Relaxed structures: Ge2P2Te

Biaxial strain was applied to a sheet of Ge2P2Te in its plane. Positive strain is tensile. Only the atoms relaxed in the strained cells.

A sheet of Ge2P2Te, relaxed in PBEsol (GPAW):
5
Lattice="3.6 0 0 -1.8 3.1176 0 0 0 20.7812" pbc="T T F"
P 0 2.078 6.556
Ge 0 0 7.619
Te 0 0 10.391
Ge 0 0 13.162
P 1.8 1.039 14.225

A sheet of Ge2P2Te, -2.4% biaxial strain in its plane, relaxed in PBEsol (GPAW):
5
Lattice="3.5133 0 0 -1.7567 3.0426 0 0 0 20.7812" pbc="T T F"
P 0 2.028 6.517
Ge 0 0 7.614
Te 0 0 10.391
Ge 0 0 13.167
P 1.757 1.014 14.264

A sheet of Ge2P2Te, -1.2% biaxial strain in its plane, relaxed in PBEsol (GPAW):
5
Lattice="3.5565 0 0 -1.7782 3.08 0 0 0 20.7812" pbc="T T F"
P 0 2.053 6.537
Ge 0 0 7.616
Te 0 0 10.391
Ge 0 0 13.165
P 1.778 1.027 14.244

A sheet of Ge2P2Te, +1.2% biaxial strain in its plane, relaxed in PBEsol (GPAW):
5
Lattice="3.6429 0 0 -1.8214 3.1548 0 0 0 20.7812" pbc="T T F"
P 0 2.103 6.575
Ge 0 0 7.622
Te 0 0 10.391
Ge 0 0 13.16
P 1.821 1.052 14.206

A sheet of Ge2P2Te, +2.4% biaxial strain in its plane, relaxed in PBEsol (GPAW):
5
Lattice="3.6861 0 0 -1.843 3.1922 0 0 0 20.7812" pbc="T T F"
P 0 2.128 6.594
Ge 0 0 7.626
Te 0 0 10.391
Ge 0 0 13.156
P 1.843 1.064 14.187
